Relaxed structures from a DFT study of the reaction O-AlMe2* + H2O → O-AlMe(OH)* + CH4 (co-reactant's ligand exchange; following O-H* + AlMe3 → O-AlMe2* + CH4; the grafted Al is bonded to one O and one OH of the surface) on amorphous InGaZnO4 with 6.9 OH per nm²

They can include metastable forms and reference structures, such as a clean host or a free molecule. Learned potentials proposed many of the starting structures, and made any amorphous part.

A slab (AlC2Ga12H21In12O56Zn12), relaxed in r2SCAN+rVV10 with the first 49 atoms held:
116
Lattice="10.829 0 0 0.3179 10.7511 0 0 0 27.5" pbc="T T F"
H 6.159 1.301 6.038
H 9.985 6.903 6
O 6.706 1.677 6.732
H 1.831 8.44 6.737
O 10.09 6.826 6.95
O 8.868 9.608 7.05
H 6.772 5.285 7.134
O 2.513 8.651 7.381
H 3.297 10.146 7.561
Zn 3.717 7.121 7.902
Zn 6.086 3.032 8.03
O 6.423 4.947 7.963
O 2.601 5.678 8.016
In 7.698 0.346 8.124
Zn 0.766 6.134 8.088
Ga 9.493 8.29 8.071
O 3.888 10.652 8.162
O 5.386 7.717 8.442
O 4.489 2.702 9.114
O 0.259 7.92 9.051
O 1.716 3.176 9.243
Zn 1.709 9.127 9.236
Ga 4.83 9.322 9.173
O 7.258 2.042 9.269
In 2.622 1.39 9.402
H 9.552 5.044 9.396
O 10.501 5.272 9.447
O 6.345 10.305 9.376
O 8.415 7.617 9.45
In 3.377 4.463 9.578
In 6.727 6.307 9.645
O 9.246 10.389 9.787
O 0.994 0.127 9.881
O 3.435 8.629 10.243
In 5.629 1.426 10.6
O 8.09 4.944 10.619
O 4.987 5.459 10.582
Ga 10.218 0.599 10.681
O 9.913 2.411 10.734
Zn 8.079 2.971 10.749
In 10.23 7.105 10.838
In 7.68 9.351 10.783
In 0.573 3.853 10.89
O 3.678 0.929 11.12
O 2.184 5.177 11.183
Zn 4.381 7.154 11.381
O 6.287 7.765 11.385
O 6.467 2.804 11.964
Zn 2.419 8.977 11.968
O 0.543 8.534 11.866
O 6.553 0.069 11.975
O 10.428 5.546 12.202
O 1.533 2.356 12.303
Zn 5.683 4.572 12.285
Ga 8.706 4.984 12.431
O 10.009 0.374 12.548
O 8.737 8.315 12.471
Ga 2.933 1.226 12.821
O 3.269 7.356 12.884
Ga 7.077 7.531 13.069
Ga 10.24 9.36 13.065
O 8.957 3.323 13.189
O 7.198 5.711 13.205
In 2.269 5.437 13.286
O 2.936 10.192 13.328
In 6.474 1.276 13.601
O 4.23 4.646 13.582
In 10.794 2.223 13.693
O 4.386 1.713 13.883
O 5.943 8.387 14.2
Zn 4.045 8.595 14.179
O 1.02 4.069 14.598
O 1.221 6.67 14.74
Ga 4.706 3.344 14.764
O 10.681 9.579 14.84
O 6.557 3.007 14.892
O 1.418 1.308 14.982
Ga 8.313 3.474 14.955
Zn 1.779 10.186 14.995
O 7.606 10.715 15.011
H 1.781 7.291 15.248
O 9.134 5.031 15.442
O 9.457 2.115 15.475
Ga 6.784 9.196 15.643
Zn 9.048 0.269 15.673
Ga 0.206 5.417 15.746
O 2.838 8.724 15.728
O 8.161 8.027 15.934
O 3.867 3.411 16.348
In 1.829 2.756 16.377
Zn 10.142 8.484 16.37
H 3.445 8.935 16.459
Ga 8.447 6.33 16.607
O 5.408 9.407 16.808
H 10.192 2.183 16.905
H 6.259 1.233 16.972
O 10.255 6.711 16.978
O 1.129 4.583 17.179
H 5.448 10.253 17.27
O 10.01 10.203 17.355
O 7.182 5.472 17.528
O 10.871 2.015 17.628
H 10.785 1.05 17.742
C 6.077 1.743 17.923
H 6.482 6.033 17.873
O 2.906 1.785 18.028
Al 4.428 2.832 17.975
H 6.936 2.406 18.084
H 0.741 4.692 18.052
H 9.388 10.203 18.089
H 6.104 0.998 18.729
H 2.422 1.648 18.844
H 3.569 4.993 19.108
C 4.303 4.22 19.36
H 5.264 4.719 19.515
H 4.013 3.815 20.337

A slab (AlC2Ga12H21In12O56Zn12), relaxed in r2SCAN+rVV10 with the first 49 atoms held:
116
Lattice="10.829 0 0 0.3179 10.7511 0 0 0 27.5" pbc="T T F"
H 6.159 1.301 6.038
H 9.985 6.903 6
O 6.706 1.677 6.732
H 1.831 8.44 6.737
O 10.09 6.826 6.95
O 8.868 9.608 7.05
H 6.772 5.285 7.134
O 2.513 8.651 7.381
H 3.297 10.146 7.561
Zn 3.717 7.121 7.902
Zn 6.086 3.032 8.03
O 6.423 4.947 7.963
O 2.601 5.678 8.016
In 7.698 0.346 8.124
Zn 0.766 6.134 8.088
Ga 9.493 8.29 8.071
O 3.888 10.652 8.162
O 5.386 7.717 8.442
O 4.489 2.702 9.114
O 0.259 7.92 9.051
O 1.716 3.176 9.243
Zn 1.709 9.127 9.236
Ga 4.83 9.322 9.173
O 7.258 2.042 9.269
In 2.622 1.39 9.402
H 9.552 5.044 9.396
O 10.501 5.272 9.447
O 6.345 10.305 9.376
O 8.415 7.617 9.45
In 3.377 4.463 9.578
In 6.727 6.307 9.645
O 9.246 10.389 9.787
O 0.994 0.127 9.881
O 3.435 8.629 10.243
In 5.629 1.426 10.6
O 8.09 4.944 10.619
O 4.987 5.459 10.582
Ga 10.218 0.599 10.681
O 9.913 2.411 10.734
Zn 8.079 2.971 10.749
In 10.23 7.105 10.838
In 7.68 9.351 10.783
In 0.573 3.853 10.89
O 3.678 0.929 11.12
O 2.184 5.177 11.183
Zn 4.381 7.154 11.381
O 6.287 7.765 11.385
O 6.467 2.804 11.964
Zn 2.419 8.977 11.968
O 0.556 8.516 11.883
O 6.551 0.072 11.978
O 10.422 5.548 12.213
O 1.525 2.342 12.294
Zn 5.7 4.587 12.259
Ga 8.693 4.993 12.432
O 8.751 8.323 12.408
O 10.002 0.358 12.528
Ga 2.928 1.226 12.813
O 3.254 7.355 12.887
Ga 10.225 9.35 13.049
O 8.943 3.306 13.138
Ga 7.118 7.559 13.139
O 7.18 5.72 13.196
In 2.258 5.455 13.274
O 2.94 10.194 13.324
O 4.226 4.661 13.539
In 6.426 1.255 13.608
In 10.754 2.15 13.636
O 4.349 1.733 13.919
O 5.894 8.525 14.149
Zn 4.011 8.582 14.196
O 0.999 4.057 14.553
Ga 4.722 3.392 14.737
O 1.225 6.601 14.809
O 10.677 9.609 14.814
O 6.544 2.987 14.919
Ga 8.321 3.358 14.903
Zn 1.752 10.162 14.949
O 1.401 1.279 14.955
O 7.268 0.023 15.067
O 8.218 7.833 15.211
H 1.757 7.27 15.292
O 9.519 2.078 15.421
O 9.071 4.934 15.409
Ga 6.936 9.15 15.548
Ga 10.956 5.336 15.73
O 2.767 8.685 15.71
Zn 9.031 0.338 15.835
In 1.874 2.81 16.174
Zn 10.146 8.398 16.177
O 3.837 3.601 16.298
Ga 8.375 6.361 16.33
H 3.14 8.946 16.578
O 10.15 6.676 16.889
H 6.004 1.194 17.167
O 0.7 4.234 17.178
O 6.204 9.029 17.21
O 6.893 6.272 17.34
O 9.619 9.907 17.314
H 6.241 8.089 17.467
H 4.778 9.654 17.711
H 2.921 0.941 17.913
O 2.75 1.901 17.939
H 6.823 5.527 17.943
H 8.893 9.818 17.937
O 3.828 9.899 17.923
C 5.917 1.899 18
H 6.81 2.537 17.958
Al 4.261 2.962 17.954
H 0.861 4.607 18.048
H 3.663 9.547 18.802
H 5.995 1.317 18.926
H 4.705 5.259 19.068
C 4.018 4.424 19.249
H 3.011 4.855 19.206
H 4.175 4.104 20.284

A slab (AlC2Ga12H21In12O56Zn12), relaxed in r2SCAN+rVV10 with the first 49 atoms held:
116
Lattice="10.829 0 0 0.3179 10.7511 0 0 0 27.5" pbc="T T F"
H 6.159 1.301 6.038
H 9.985 6.903 6
O 6.706 1.677 6.732
H 1.831 8.44 6.737
O 10.09 6.826 6.95
O 8.868 9.608 7.05
H 6.772 5.285 7.134
O 2.513 8.651 7.381
H 3.297 10.146 7.561
Zn 3.717 7.121 7.902
Zn 6.086 3.032 8.03
O 6.423 4.947 7.963
O 2.601 5.678 8.016
In 7.698 0.346 8.124
Zn 0.766 6.134 8.088
Ga 9.493 8.29 8.071
O 3.888 10.652 8.162
O 5.386 7.717 8.442
O 4.489 2.702 9.114
O 0.259 7.92 9.051
O 1.716 3.176 9.243
Zn 1.709 9.127 9.236
Ga 4.83 9.322 9.173
O 7.258 2.042 9.269
In 2.622 1.39 9.402
H 9.552 5.044 9.396
O 10.501 5.272 9.447
O 6.345 10.305 9.376
O 8.415 7.617 9.45
In 3.377 4.463 9.578
In 6.727 6.307 9.645
O 9.246 10.389 9.787
O 0.994 0.127 9.881
O 3.435 8.629 10.243
In 5.629 1.426 10.6
O 8.09 4.944 10.619
O 4.987 5.459 10.582
Ga 10.218 0.599 10.681
O 9.913 2.411 10.734
Zn 8.079 2.971 10.749
In 10.23 7.105 10.838
In 7.68 9.351 10.783
In 0.573 3.853 10.89
O 3.678 0.929 11.12
O 2.184 5.177 11.183
Zn 4.381 7.154 11.381
O 6.287 7.765 11.385
O 6.467 2.804 11.964
Zn 2.419 8.977 11.968
O 0.549 8.526 11.879
O 6.574 0.072 11.976
O 1.54 2.353 12.233
O 10.411 5.546 12.203
Zn 5.665 4.562 12.315
Ga 8.688 4.985 12.437
O 9.995 0.36 12.535
O 8.742 8.315 12.475
Ga 2.932 1.227 12.854
O 3.298 7.344 12.901
Ga 7.081 7.538 13.066
Ga 10.24 9.351 13.075
O 8.933 3.322 13.191
O 7.18 5.721 13.205
In 2.302 5.433 13.282
O 3.02 10.15 13.309
In 6.541 1.292 13.593
In 10.769 2.196 13.581
O 4.242 4.609 13.662
O 4.442 1.687 13.866
O 6 8.438 14.226
Zn 4.099 8.599 14.165
O 1.02 4.085 14.54
O 1.549 1.3 14.733
Ga 4.735 3.277 14.82
O 1.265 6.653 14.756
O 10.74 9.593 14.83
O 6.606 3.003 14.918
Zn 1.819 10.175 14.936
O 7.411 0.004 15.011
Ga 8.385 3.444 14.999
H 1.813 7.29 15.256
O 9.134 5.059 15.442
O 9.637 2.154 15.451
Ga 6.898 9.24 15.633
Zn 9.149 0.36 15.742
Ga 0.201 5.417 15.731
O 2.882 8.729 15.72
O 8.261 8.071 15.949
In 1.773 2.755 16.159
O 3.825 3.165 16.391
Zn 10.232 8.507 16.372
H 3.405 8.882 16.519
Ga 8.504 6.369 16.629
O 5.575 9.433 16.879
O 10.322 6.727 16.976
H 6.695 1.357 17.086
O 0.995 4.425 17.135
H 3.971 0.1 17.276
O 10.221 10.25 17.345
H 0.442 0.742 17.604
O 7.236 5.597 17.616
H 5.904 9.771 17.719
O 3.548 0.785 17.813
O 1.151 1.401 17.761
H 2.062 0.932 17.894
C 6.389 1.997 17.921
Al 4.445 2.349 17.932
H 6.973 2.921 17.867
H 6.566 6.204 17.94
H 0.756 4.561 18.054
H 9.714 10.306 18.161
H 6.674 1.496 18.856
H 3.817 4.445 19.308
C 3.625 3.372 19.4
H 2.538 3.244 19.454
H 4.015 3.061 20.375

A slab (AlC2Ga12H21In12O56Zn12), relaxed in r2SCAN+rVV10 with the first 49 atoms held:
116
Lattice="10.829 0 0 0.3179 10.7511 0 0 0 27.5" pbc="T T F"
H 6.159 1.301 6.038
H 9.985 6.903 6
O 6.706 1.677 6.732
H 1.832 8.44 6.737
O 10.09 6.826 6.95
O 8.868 9.608 7.05
H 6.772 5.285 7.134
O 2.513 8.651 7.381
H 3.297 10.146 7.561
Zn 3.717 7.121 7.902
Zn 6.086 3.032 8.03
O 6.423 4.947 7.963
O 2.601 5.678 8.016
In 7.698 0.346 8.124
Zn 0.766 6.134 8.088
Ga 9.493 8.29 8.071
O 3.888 10.652 8.162
O 5.386 7.717 8.442
O 4.489 2.702 9.114
O 0.259 7.92 9.051
O 1.716 3.176 9.243
Zn 1.709 9.127 9.236
Ga 4.83 9.322 9.173
O 7.258 2.042 9.269
In 2.622 1.39 9.402
H 9.552 5.044 9.396
O 10.501 5.272 9.447
O 8.415 7.617 9.45
O 6.345 10.305 9.376
In 3.377 4.463 9.578
In 6.727 6.307 9.645
O 9.246 10.39 9.787
O 0.994 0.127 9.881
O 3.435 8.628 10.243
In 5.629 1.426 10.6
O 8.09 4.944 10.619
O 4.987 5.459 10.582
Ga 10.218 0.599 10.681
O 9.913 2.411 10.734
Zn 8.079 2.971 10.749
In 10.23 7.105 10.838
In 7.68 9.351 10.783
In 0.573 3.853 10.89
O 3.678 0.929 11.12
O 2.184 5.177 11.183
Zn 4.381 7.154 11.381
O 6.286 7.765 11.385
O 6.467 2.804 11.964
Zn 2.419 8.978 11.968
O 0.544 8.533 11.867
O 6.552 0.068 11.976
O 10.428 5.546 12.202
O 1.534 2.355 12.302
Zn 5.684 4.572 12.284
Ga 8.706 4.984 12.431
O 10.01 0.374 12.548
O 8.737 8.315 12.472
Ga 2.933 1.226 12.822
O 3.27 7.356 12.884
Ga 7.077 7.531 13.069
Ga 10.24 9.36 13.064
O 8.957 3.323 13.188
O 7.198 5.711 13.206
In 2.27 5.437 13.286
O 2.937 10.192 13.328
In 6.475 1.276 13.601
O 4.231 4.647 13.581
In 10.795 2.224 13.693
O 4.387 1.712 13.883
O 5.944 8.386 14.202
Zn 4.046 8.594 14.18
O 1.019 4.069 14.596
O 1.224 6.67 14.742
Ga 4.707 3.343 14.763
O 10.681 9.579 14.839
O 6.557 3.006 14.893
O 1.421 1.307 14.981
Ga 8.313 3.473 14.954
Zn 1.779 10.185 14.994
O 7.607 10.714 15.011
H 1.784 7.292 15.25
O 9.135 5.031 15.439
O 9.459 2.116 15.475
Ga 6.784 9.197 15.644
Zn 9.049 0.27 15.673
Ga 0.207 5.416 15.746
O 2.838 8.724 15.728
O 8.16 8.028 15.941
O 3.868 3.411 16.348
In 1.831 2.753 16.377
Zn 10.142 8.483 16.37
H 3.445 8.936 16.459
Ga 8.448 6.329 16.607
O 5.406 9.412 16.807
H 10.196 2.182 16.912
H 6.26 1.233 16.975
O 10.256 6.71 16.978
O 1.125 4.577 17.179
H 5.446 10.258 17.267
O 10.012 10.203 17.355
O 7.184 5.467 17.527
O 10.876 2.009 17.631
H 10.788 1.043 17.74
C 6.082 1.751 17.923
H 6.488 6.027 17.882
O 2.911 1.78 18.026
Al 4.429 2.833 17.975
H 6.939 2.419 18.072
H 0.738 4.685 18.052
H 9.391 10.203 18.089
H 6.118 1.013 18.735
H 2.426 1.643 18.842
H 3.551 4.985 19.103
C 4.291 4.22 19.359
H 5.247 4.729 19.517
H 4.002 3.813 20.334

A slab (AlCGa12H17In12O56Zn12), relaxed in r2SCAN+rVV10 with the first 49 atoms held:
111
Lattice="10.829 0 0 0.3179 10.7511 0 0 0 27.5" pbc="T T F"
H 6.159 1.301 6.038
H 9.985 6.903 6
O 6.706 1.677 6.732
H 1.831 8.44 6.737
O 10.09 6.826 6.95
O 8.868 9.608 7.05
H 6.772 5.285 7.134
O 2.513 8.651 7.381
H 3.297 10.146 7.561
Zn 3.717 7.121 7.902
Zn 6.086 3.032 8.03
O 6.423 4.947 7.963
O 2.601 5.678 8.016
In 7.698 0.346 8.124
Zn 0.766 6.134 8.088
Ga 9.493 8.29 8.071
O 3.888 10.652 8.162
O 5.386 7.717 8.442
O 4.489 2.702 9.114
O 0.259 7.92 9.051
O 1.716 3.176 9.243
Zn 1.709 9.127 9.236
Ga 4.83 9.322 9.173
O 7.258 2.042 9.269
In 2.622 1.39 9.402
H 9.552 5.044 9.396
O 10.501 5.272 9.447
O 6.345 10.305 9.376
O 8.415 7.617 9.45
In 3.377 4.463 9.578
In 6.727 6.307 9.645
O 9.246 10.389 9.787
O 0.994 0.127 9.881
O 3.435 8.629 10.243
In 5.629 1.426 10.6
O 8.09 4.944 10.619
O 4.987 5.459 10.582
Ga 10.218 0.599 10.681
O 9.913 2.411 10.734
Zn 8.079 2.971 10.749
In 10.23 7.105 10.838
In 7.68 9.351 10.783
In 0.573 3.853 10.89
O 3.678 0.929 11.12
O 2.184 5.177 11.183
Zn 4.381 7.154 11.381
O 6.287 7.765 11.385
O 6.467 2.804 11.964
Zn 2.419 8.977 11.968
O 0.55 8.518 11.882
O 6.561 0.072 11.978
O 10.42 5.546 12.206
O 1.522 2.336 12.278
Zn 5.687 4.576 12.271
Ga 8.694 4.992 12.439
O 9.984 0.348 12.531
O 8.743 8.31 12.464
Ga 2.929 1.221 12.823
O 3.28 7.363 12.891
Ga 7.082 7.542 13.076
Ga 10.24 9.341 13.081
O 8.918 3.308 13.156
O 7.176 5.719 13.194
In 2.288 5.464 13.277
O 2.953 10.184 13.324
In 6.49 1.263 13.613
In 10.734 2.156 13.606
O 4.245 4.655 13.59
O 4.392 1.725 13.88
O 5.968 8.468 14.164
Zn 4.071 8.613 14.179
O 0.999 4.094 14.521
Ga 4.737 3.35 14.758
O 1.29 6.628 14.818
O 10.704 9.572 14.842
O 1.405 1.278 14.892
O 6.574 2.97 14.971
Ga 8.348 3.44 14.952
Zn 1.793 10.153 15.003
O 7.33 0.033 15.089
O 9.091 5.068 15.333
H 1.819 7.278 15.322
O 9.552 2.14 15.439
Ga 6.804 9.235 15.644
Ga 10.965 5.397 15.706
O 2.893 8.735 15.75
Zn 9.115 0.345 15.783
O 8.163 8.012 15.831
In 1.801 2.824 16.123
O 3.82 3.438 16.323
Zn 10.122 8.475 16.354
H 3.537 8.979 16.443
Ga 8.421 6.334 16.546
H 6.152 1.525 16.825
O 5.445 9.423 16.817
O 10.237 6.689 16.944
H 5.467 10.35 17.15
O 0.665 4.246 17.151
O 5.44 1.314 17.437
O 10.006 10.142 17.367
O 7.154 5.502 17.486
Al 4.281 2.554 17.833
H 6.469 6.088 17.82
O 2.62 1.784 17.853
H 0.842 4.656 18.001
H 9.438 10.163 18.141
H 2.133 1.468 18.615
H 5.593 4.139 19.328
C 4.607 3.67 19.395
H 3.872 4.474 19.504
H 4.595 3.097 20.327

A slab (AlCGa12H17In12O56Zn12), relaxed in r2SCAN+rVV10 with the first 49 atoms held:
111
Lattice="10.829 0 0 0.3179 10.7511 0 0 0 27.5" pbc="T T F"
H 6.159 1.301 6.038
H 9.985 6.903 6
O 6.706 1.677 6.732
H 1.831 8.44 6.737
O 10.09 6.826 6.95
O 8.868 9.608 7.05
H 6.772 5.285 7.134
O 2.513 8.651 7.381
H 3.297 10.146 7.561
Zn 3.717 7.121 7.902
Zn 6.086 3.032 8.03
O 6.423 4.947 7.963
O 2.601 5.678 8.016
In 7.698 0.346 8.124
Zn 0.766 6.134 8.088
Ga 9.493 8.29 8.071
O 3.888 10.652 8.162
O 5.386 7.717 8.442
O 4.489 2.702 9.114
O 0.259 7.92 9.051
O 1.716 3.176 9.243
Zn 1.709 9.127 9.236
Ga 4.83 9.322 9.173
O 7.258 2.042 9.269
In 2.622 1.39 9.402
H 9.552 5.044 9.396
O 10.501 5.272 9.447
O 6.345 10.305 9.376
O 8.415 7.617 9.45
In 3.377 4.463 9.578
In 6.727 6.307 9.645
O 9.246 10.389 9.787
O 0.994 0.127 9.881
O 3.435 8.629 10.243
In 5.629 1.426 10.6
O 8.09 4.944 10.619
O 4.987 5.459 10.582
Ga 10.218 0.599 10.681
O 9.913 2.411 10.734
Zn 8.079 2.971 10.749
In 10.23 7.105 10.838
In 7.68 9.351 10.783
In 0.573 3.853 10.89
O 3.678 0.929 11.12
O 2.184 5.177 11.183
Zn 4.381 7.154 11.381
O 6.287 7.765 11.385
O 6.467 2.804 11.964
Zn 2.419 8.977 11.968
O 0.548 8.52 11.882
O 6.558 0.071 11.977
O 10.42 5.548 12.206
O 1.522 2.335 12.275
Zn 5.687 4.575 12.268
Ga 8.694 4.997 12.434
O 9.979 0.348 12.53
O 8.741 8.307 12.466
Ga 2.928 1.219 12.824
O 3.284 7.366 12.893
Ga 7.078 7.538 13.075
Ga 10.236 9.341 13.081
O 8.919 3.316 13.157
O 7.177 5.715 13.193
In 2.289 5.468 13.276
O 2.957 10.183 13.324
In 6.489 1.256 13.616
In 10.731 2.156 13.601
O 4.244 4.653 13.583
O 4.393 1.724 13.881
O 5.974 8.45 14.181
Zn 4.076 8.614 14.19
O 0.987 4.092 14.516
Ga 4.732 3.352 14.754
O 1.296 6.621 14.819
O 10.699 9.568 14.841
O 1.4 1.273 14.881
Ga 8.349 3.448 14.946
O 6.573 2.969 14.984
Zn 1.79 10.149 15
O 7.348 0.012 15.066
H 1.82 7.276 15.322
O 9.55 2.146 15.44
O 9.079 5.073 15.369
Ga 10.966 5.397 15.707
O 2.88 8.73 15.749
Ga 6.802 9.232 15.661
Zn 9.117 0.346 15.778
O 8.148 8.006 15.908
In 1.79 2.819 16.115
O 3.805 3.442 16.313
Zn 10.12 8.483 16.365
H 3.52 8.99 16.441
Ga 8.443 6.338 16.621
O 5.397 9.538 16.748
H 6.143 1.632 16.779
O 10.271 6.696 16.952
H 5.464 10.454 17.098
O 0.657 4.236 17.163
O 10.011 10.155 17.369
O 5.51 1.419 17.472
O 7.169 5.655 17.666
O 2.629 1.749 17.82
Al 4.261 2.579 17.836
H 0.935 4.681 17.968
H 9.433 10.172 18.136
H 7.463 4.897 18.177
H 2.143 1.424 18.579
H 5.25 4.463 19.255
C 4.474 3.708 19.41
H 3.56 4.258 19.656
H 4.752 3.138 20.301

A slab (AlCGa12H17In12O56Zn12), relaxed in r2SCAN+rVV10 with the first 49 atoms held:
111
Lattice="10.829 0 0 0.3179 10.7511 0 0 0 27.5" pbc="T T F"
H 6.159 1.301 6.038
H 9.985 6.903 6
O 6.706 1.677 6.732
H 1.831 8.44 6.737
O 10.09 6.826 6.95
O 8.868 9.608 7.05
H 6.772 5.285 7.134
O 2.513 8.651 7.381
H 3.297 10.146 7.561
Zn 3.717 7.121 7.902
Zn 6.086 3.032 8.03
O 6.423 4.947 7.963
O 2.601 5.678 8.016
In 7.698 0.346 8.124
Zn 0.766 6.134 8.088
Ga 9.493 8.29 8.071
O 3.888 10.652 8.162
O 5.386 7.717 8.442
O 4.489 2.702 9.114
O 0.259 7.92 9.051
O 1.716 3.176 9.243
Zn 1.709 9.127 9.236
Ga 4.83 9.322 9.173
O 7.258 2.042 9.269
In 2.622 1.39 9.402
H 9.552 5.044 9.396
O 10.501 5.272 9.447
O 6.345 10.305 9.376
O 8.415 7.617 9.45
In 3.377 4.463 9.578
In 6.727 6.307 9.645
O 9.246 10.389 9.787
O 0.994 0.127 9.881
O 3.435 8.629 10.243
In 5.629 1.426 10.6
O 8.09 4.944 10.619
O 4.987 5.459 10.582
Ga 10.218 0.599 10.681
O 9.913 2.411 10.734
Zn 8.079 2.971 10.749
In 10.23 7.105 10.838
In 7.68 9.351 10.783
In 0.573 3.853 10.89
O 3.678 0.929 11.12
O 2.184 5.177 11.183
Zn 4.381 7.154 11.381
O 6.287 7.765 11.385
O 6.467 2.804 11.964
Zn 2.419 8.977 11.968
O 0.55 8.519 11.882
O 6.564 0.072 11.98
O 10.416 5.549 12.204
O 1.529 2.335 12.256
Zn 5.687 4.574 12.274
Ga 8.694 4.99 12.438
O 9.978 0.349 12.528
O 8.742 8.311 12.463
Ga 2.932 1.221 12.835
O 3.282 7.357 12.893
Ga 7.085 7.54 13.075
Ga 10.237 9.342 13.079
O 8.919 3.316 13.172
O 7.185 5.72 13.203
In 2.29 5.452 13.284
O 2.987 10.168 13.317
In 6.509 1.274 13.61
In 10.734 2.164 13.577
O 4.248 4.642 13.589
O 4.407 1.713 13.889
O 5.981 8.457 14.191
Zn 4.085 8.607 14.167
O 0.972 4.092 14.506
O 1.445 1.264 14.807
Ga 4.755 3.343 14.764
O 10.724 9.568 14.833
O 6.592 2.984 14.949
O 1.337 6.598 14.864
Ga 8.369 3.431 14.977
Zn 1.802 10.141 14.975
O 7.369 0.026 15.063
O 9.596 2.136 15.44
O 9.117 5.031 15.439
H 1.865 7.26 15.353
Ga 6.869 9.232 15.63
O 2.915 8.741 15.747
Zn 9.136 0.35 15.79
Ga 0.181 5.382 15.777
O 8.213 8.006 15.824
In 1.78 2.792 16.073
O 3.793 3.433 16.29
Zn 10.169 8.47 16.349
H 3.518 8.981 16.47
Ga 8.46 6.343 16.597
O 5.543 9.404 16.865
O 10.276 6.7 16.972
O 0.781 4.241 17.203
H 5.587 10.239 17.342
H 6.113 1.514 17.419
O 10.054 10.143 17.356
O 7.141 5.658 17.59
O 2.6 1.727 17.802
H 6.485 6.325 17.815
H 1.317 4.603 17.926
Al 4.024 2.88 17.984
H 9.533 10.177 18.161
C 5.764 2.049 18.311
H 6.522 2.81 18.519
H 2.029 1.582 18.561
O 3.304 4.071 19.023
H 5.766 1.35 19.154
H 3.81 4.689 19.546

A slab (AlCGa12H17In12O56Zn12), relaxed in r2SCAN+rVV10 with the first 49 atoms held:
111
Lattice="10.829 0 0 0.3179 10.7511 0 0 0 27.5" pbc="T T F"
H 6.159 1.301 6.038
H 9.985 6.903 6
O 6.706 1.677 6.732
H 1.832 8.44 6.737
O 10.09 6.826 6.95
O 8.868 9.608 7.05
H 6.772 5.285 7.134
O 2.513 8.651 7.381
H 3.297 10.146 7.561
Zn 3.717 7.121 7.902
Zn 6.086 3.032 8.03
O 6.423 4.947 7.963
O 2.601 5.678 8.016
In 7.698 0.346 8.124
Zn 0.766 6.134 8.088
Ga 9.493 8.29 8.071
O 3.888 10.652 8.162
O 5.386 7.717 8.442
O 4.489 2.702 9.114
O 0.259 7.92 9.051
O 1.716 3.176 9.243
Zn 1.709 9.127 9.236
Ga 4.83 9.322 9.173
O 7.258 2.042 9.269
In 2.622 1.39 9.402
H 9.552 5.044 9.396
O 10.501 5.272 9.447
O 8.415 7.617 9.45
O 6.345 10.305 9.376
In 3.377 4.463 9.578
In 6.727 6.307 9.645
O 9.246 10.39 9.787
O 0.994 0.127 9.881
O 3.435 8.628 10.243
In 5.629 1.426 10.6
O 8.09 4.944 10.619
O 4.987 5.459 10.582
Ga 10.218 0.599 10.681
O 9.913 2.411 10.734
Zn 8.079 2.971 10.749
In 10.23 7.105 10.838
In 7.68 9.351 10.783
In 0.573 3.853 10.89
O 3.678 0.929 11.12
O 2.184 5.177 11.183
Zn 4.381 7.154 11.381
O 6.286 7.765 11.385
O 6.467 2.804 11.964
Zn 2.419 8.978 11.968
O 0.549 8.519 11.882
O 6.56 0.072 11.978
O 10.42 5.546 12.205
O 1.522 2.335 12.278
Zn 5.688 4.575 12.27
Ga 8.695 4.992 12.44
O 9.984 0.348 12.531
O 8.742 8.309 12.465
Ga 2.93 1.221 12.823
O 3.282 7.365 12.891
Ga 7.08 7.541 13.075
Ga 10.24 9.341 13.082
O 8.917 3.308 13.155
O 7.176 5.718 13.193
In 2.29 5.465 13.276
O 2.952 10.185 13.325
In 6.492 1.262 13.613
In 10.734 2.158 13.607
O 4.246 4.655 13.587
O 4.392 1.725 13.88
O 5.969 8.464 14.168
Zn 4.071 8.616 14.181
O 1.001 4.093 14.518
Ga 4.738 3.35 14.756
O 1.291 6.627 14.816
O 10.701 9.57 14.843
O 1.403 1.277 14.895
O 6.574 2.969 14.971
Ga 8.347 3.443 14.951
Zn 1.79 10.152 15.004
O 7.333 0.03 15.086
O 9.093 5.074 15.323
H 1.819 7.279 15.32
O 9.551 2.143 15.44
Ga 6.801 9.237 15.647
Ga 10.966 5.399 15.702
O 2.89 8.734 15.749
Zn 9.118 0.345 15.78
O 8.157 8.016 15.858
In 1.803 2.825 16.123
O 3.82 3.445 16.32
Zn 10.118 8.477 16.362
H 3.535 8.981 16.441
Ga 8.423 6.33 16.548
H 6.157 1.541 16.833
O 5.432 9.44 16.805
O 10.239 6.688 16.944
O 0.663 4.245 17.147
H 5.458 10.367 17.138
O 5.439 1.325 17.437
O 10.008 10.147 17.368
O 7.167 5.466 17.477
Al 4.283 2.566 17.834
H 6.479 6.035 17.832
O 2.623 1.795 17.858
H 0.837 4.656 17.998
H 9.439 10.172 18.142
H 2.136 1.484 18.622
H 5.619 4.112 19.349
C 4.611 3.688 19.391
H 3.91 4.525 19.465
H 4.544 3.131 20.33
